Relaxed structures: Cmc21 BaMgF4(010) on Fm-3m PbTe(110)

4 cells of BaMgF4(010) on 3 of PbTe(110), with [100] along [1-1-2]; the film is strained by −2.2% and −3.0% in the plane and +2.1% along its normal. The learned potential PET-MAD placed the film on the substrate, for up to three pairs of terminations. DFT then relaxed up to 6 Å on each side of the interface, with the rest of the substrate held and the rest of the film rigid, and the same atoms of each slab alone.

The interface (24 Ba, 96 F, 24 Mg, 30 Pb and 30 Te atoms), relaxed in r2SCAN+rVV10:
204
Lattice="4.6017 6.5078 0 -9.2034 6.5078 0 0 0 57.6" pbc="T T F"
Te -6.905 6.439 7.014
Te -2.303 6.439 7.014
Te 2.298 6.439 7.014
Pb -2.302 3.416 7.191
Pb 2.299 3.416 7.191
Pb -2.302 9.924 7.191
Pb -4.602 6.506 9.121
Pb 0 6.506 9.121
Pb 4.601 6.506 9.121
Te -0.003 3.228 9.244
Te -4.604 9.736 9.244
Te -0.003 9.736 9.244
Pb -2.301 3.254 11.655
Pb 2.301 3.254 11.655
Te -6.902 6.508 11.655
Te -2.301 6.508 11.655
Te 2.301 6.508 11.655
Pb -2.301 9.762 11.655
Pb 0 0 13.956
Te -4.602 3.254 13.956
Te 0 3.254 13.956
Pb -4.602 6.508 13.956
Pb 0 6.508 13.956
Te -4.602 9.762 13.956
Pb -2.301 3.254 16.257
Pb 2.301 3.254 16.257
Te -6.902 6.508 16.257
Te -2.301 6.508 16.257
Te 2.301 6.508 16.257
Pb -2.301 9.762 16.257
Pb 0 0 18.557
Te -4.602 3.254 18.557
Te 0 3.254 18.557
Pb -4.602 6.508 18.557
Pb 0 6.508 18.557
Te -4.602 9.762 18.557
Pb -2.301 3.254 20.858
Pb 2.301 3.254 20.858
Te -6.902 6.508 20.858
Te -2.301 6.508 20.858
Te 2.301 6.508 20.858
Pb -2.301 9.762 20.858
Pb 0 0 23.159
Te -4.602 3.254 23.159
Te 0 3.254 23.159
Pb -4.602 6.508 23.159
Pb 0 6.508 23.159
Te -4.602 9.762 23.159
Te 2.301 6.47 25.521
Pb -2.281 9.757 25.514
Pb 2.244 3.239 25.573
Pb -2.305 3.276 25.614
Te -6.873 6.485 25.611
Te -2.316 6.481 25.702
Pb -0.035 0.145 27.609
Te -0.045 9.69 27.626
Te -4.59 9.781 27.591
Pb 0.102 6.613 27.687
Te -0.033 3.165 27.75
Pb -4.672 6.801 27.884
Ba -2.637 3.931 30.404
F -0.388 5.256 30.398
F -5.351 7.889 30.377
F 1.529 7.872 30.355
F -2.735 11.672 30.424
F -3.027 6.459 30.674
F 3.901 6.538 30.663
F 1.727 3.413 30.806
F -0.43 9.981 30.969
Ba -5.073 10.539 30.981
Ba -7.661 7.485 31.553
Ba -0.76 7.51 31.586
F -0.748 2.596 31.706
F -3.002 9.063 31.73
Mg 0.432 4.286 31.894
Mg -4.219 7.38 31.884
Mg 2.668 7.425 31.867
Mg -1.835 10.804 31.92
F 1.554 5.859 32.342
F -5.459 5.942 32.405
F -1.036 5.076 32.939
F 1.43 8.533 32.942
F -5.459 8.579 32.93
F -3.367 11.55 32.953
F 3.773 6.956 33.444
F 1.216 3.409 33.497
F -3.155 6.952 33.475
F -1.112 9.95 33.556
F -7.558 7.407 34.376
F -0.663 7.412 34.383
F -3.126 4.27 34.51
Mg -1.921 5.81 34.502
Mg -6.487 9.121 34.51
Mg 0.423 9.133 34.5
F -5.455 10.796 34.453
Mg -4.218 12.33 34.515
Ba -5.242 5.76 35.326
Ba 1.649 5.77 35.315
Ba -0.629 2.501 35.38
Ba -2.914 8.998 35.401
F -0.719 5.004 35.741
F -5.32 8.258 35.741
F 1.582 8.258 35.741
F -3.019 11.512 35.741
F 1.755 3.256 36.09
F -2.846 6.51 36.09
F 4.056 6.51 36.09
F -0.546 9.764 36.09
F -1.697 3.256 37.666
F -6.298 6.509 37.666
F 0.604 6.509 37.666
F -3.998 9.763 37.666
F 0.432 1.749 38.016
F -4.17 5.003 38.016
F 2.733 5.003 38.016
F -1.869 8.257 38.016
Ba -1.776 5.752 38.395
Ba -6.378 9.006 38.395
Ba 0.525 9.006 38.395
Ba -4.077 12.26 38.395
Mg -0.761 2.595 39.246
Mg -5.363 5.848 39.246
Mg 1.54 5.848 39.246
Mg -3.062 9.102 39.246
F 0.381 4.227 39.352
F -4.221 7.481 39.352
F 2.682 7.481 39.352
F -1.92 10.735 39.352
F -2.169 3.591 40.188
F -6.771 6.845 40.188
F 0.132 6.845 40.188
F -4.47 10.099 40.188
F 0.132 1.965 40.84
F -4.47 5.218 40.84
F 2.433 5.218 40.84
F -2.169 8.472 40.84
F -1.919 5.855 41.675
F -6.521 9.109 41.675
F 0.382 9.109 41.675
F -4.22 12.363 41.675
Mg -3.062 4.223 41.782
Mg -7.663 7.477 41.782
Mg -0.761 7.477 41.782
Mg -5.362 10.731 41.782
Ba 0.525 4.126 42.633
Ba -4.077 7.38 42.633
Ba 2.826 7.38 42.633
Ba -1.776 10.634 42.633
F -1.869 3.377 43.013
F -6.471 6.631 43.013
F 0.432 6.631 43.013
F -4.17 9.885 43.013
F 0.605 1.629 43.362
F -3.997 4.883 43.362
F 2.906 4.883 43.362
F -1.696 8.137 43.362
F -0.546 4.882 44.938
F -5.148 8.136 44.938
F 1.755 8.136 44.938
F -2.847 11.39 44.938
F 1.582 3.376 45.288
F -3.02 6.63 45.288
F 3.883 6.63 45.288
F -0.719 9.884 45.288
Ba -2.927 4.125 45.667
Ba -7.528 7.379 45.667
Ba -0.626 7.379 45.667
Ba -5.228 10.633 45.667
Mg 0.395 4.217 46.512
Mg -4.207 7.471 46.512
Mg 2.696 7.471 46.512
Mg -1.906 10.725 46.512
F -0.764 2.595 46.631
F -5.365 5.849 46.631
F 1.537 5.849 46.631
F -3.064 9.103 46.631
F -0.971 5.183 47.534
F -5.573 8.437 47.534
F 1.329 8.437 47.534
F -3.272 11.69 47.534
F 1.356 3.537 48.041
F -3.245 6.791 48.041
F 3.657 6.791 48.041
F -0.944 10.045 48.041
F -3.042 4.205 49.002
F -7.644 7.459 49.002
F -0.741 7.459 49.002
F -5.343 10.713 49.002
Mg -1.896 5.837 49.162
Mg -6.498 9.091 49.162
Mg 0.405 9.091 49.162
Mg -4.197 12.345 49.162
Ba -0.645 2.512 49.733
Ba -5.246 5.766 49.733
Ba 1.656 5.766 49.733
Ba -2.946 9.02 49.733
F -0.665 4.966 50.322
F -5.267 8.22 50.322
F 1.636 8.22 50.322
F -2.966 11.474 50.322
F 1.655 3.329 50.603
F -2.947 6.582 50.603
F 3.956 6.582 50.603
F -0.646 9.836 50.603

The strained slab of Cmc21 BaMgF4(010) alone (24 Ba, 96 F and 24 Mg atoms), relaxed in r2SCAN+rVV10:
144
Lattice="4.6017 6.5078 0 -9.2034 6.5078 0 0 0 33.6" pbc="T T F"
F -0.668 4.948 6.716
F -5.264 8.211 6.716
F 1.637 8.209 6.716
F -2.971 11.453 6.716
F 1.625 3.33 6.985
F -2.975 6.587 6.985
F 3.927 6.586 6.985
F -0.677 9.837 6.985
Ba -2.961 4.134 7.592
Ba -7.557 7.383 7.578
Ba -0.655 7.383 7.585
Ba -5.262 10.642 7.598
Mg 0.393 4.201 8.14
Mg -4.207 7.457 8.14
Mg 2.695 7.457 8.14
Mg -1.908 10.708 8.14
F -0.746 2.567 8.323
F -5.348 5.821 8.309
F 1.554 5.822 8.313
F -3.049 9.076 8.327
F -0.941 5.147 9.283
F -5.547 8.395 9.283
F 1.358 8.398 9.283
F -3.239 11.658 9.283
F 1.33 3.545 9.769
F -3.277 6.791 9.769
F 3.626 6.791 9.769
F -0.97 10.053 9.769
F -3.068 4.209 10.678
F -7.675 7.466 10.679
F -0.771 7.466 10.677
F -5.367 10.716 10.675
Mg -1.914 5.833 10.804
Mg -6.516 9.086 10.804
Mg 0.387 9.087 10.804
Mg -4.214 12.342 10.804
Ba -0.643 2.494 11.608
Ba -5.244 5.747 11.611
Ba 1.659 5.747 11.611
Ba -2.944 9.001 11.608
F -0.725 4.992 12.025
F -5.327 8.246 12.025
F 1.575 8.246 12.025
F -3.026 11.5 12.025
F 1.748 3.244 12.374
F -2.853 6.498 12.374
F 4.049 6.498 12.374
F -0.552 9.752 12.374
F -1.704 3.243 13.95
F -6.305 6.497 13.95
F 0.597 6.497 13.95
F -4.004 9.751 13.95
F 0.425 1.737 14.3
F -4.177 4.991 14.3
F 2.726 4.991 14.3
F -1.876 8.245 14.3
Ba -1.783 5.74 14.679
Ba -6.385 8.994 14.679
Ba 0.518 8.994 14.679
Ba -4.084 12.248 14.679
Mg -0.768 2.582 15.53
Mg -5.37 5.836 15.53
Mg 1.533 5.836 15.53
Mg -3.069 9.09 15.53
F 0.374 4.215 15.636
F -4.228 7.469 15.636
F 2.675 7.469 15.636
F -1.927 10.723 15.636
F -2.176 3.579 16.473
F -6.778 6.833 16.473
F 0.125 6.833 16.473
F -4.477 10.087 16.473
F 0.125 1.952 17.124
F -4.477 5.206 17.124
F 2.426 5.206 17.124
F -2.176 8.46 17.124
F -1.926 5.843 17.959
F -6.528 9.097 17.959
F 0.375 9.097 17.959
F -4.227 12.351 17.959
Mg -3.068 4.211 18.067
Mg -7.67 7.465 18.067
Mg -0.767 7.465 18.067
Mg -5.369 10.719 18.067
Ba 0.518 4.114 18.918
Ba -4.084 7.368 18.918
Ba 2.819 7.368 18.918
Ba -1.783 10.622 18.918
F -1.876 3.365 19.297
F -6.478 6.619 19.297
F 0.425 6.619 19.297
F -4.177 9.873 19.297
F 0.598 1.617 19.647
F -4.004 4.871 19.647
F 2.899 4.871 19.647
F -1.703 8.125 19.647
F -0.553 4.87 21.223
F -5.155 8.124 21.223
F 1.748 8.124 21.223
F -2.854 11.378 21.223
F 1.575 3.364 21.572
F -3.026 6.618 21.572
F 3.876 6.618 21.572
F -0.726 9.872 21.572
Ba -2.934 4.113 21.951
Ba -7.535 7.367 21.951
Ba -0.633 7.367 21.951
Ba -5.234 10.621 21.951
Mg 0.388 4.205 22.797
Mg -4.213 7.459 22.797
Mg 2.689 7.459 22.797
Mg -1.913 10.712 22.797
F -0.77 2.583 22.915
F -5.372 5.837 22.915
F 1.53 5.837 22.915
F -3.071 9.09 22.915
F -0.978 5.17 23.819
F -5.58 8.424 23.819
F 1.323 8.424 23.819
F -3.279 11.678 23.819
F 1.35 3.525 24.326
F -3.252 6.779 24.326
F 3.65 6.779 24.326
F -0.951 10.032 24.326
F -3.049 4.193 25.286
F -7.651 7.447 25.286
F -0.748 7.447 25.286
F -5.35 10.701 25.286
Mg -1.903 5.825 25.446
Mg -6.505 9.079 25.446
Mg 0.398 9.079 25.446
Mg -4.204 12.332 25.446
Ba -0.652 2.5 26.017
Ba -5.253 5.754 26.017
Ba 1.649 5.754 26.017
Ba -2.952 9.008 26.017
F -0.672 4.954 26.606
F -5.274 8.208 26.606
F 1.629 8.208 26.606
F -2.973 11.462 26.606
F 1.648 3.316 26.887
F -2.954 6.57 26.887
F 3.949 6.57 26.887
F -0.653 9.824 26.887
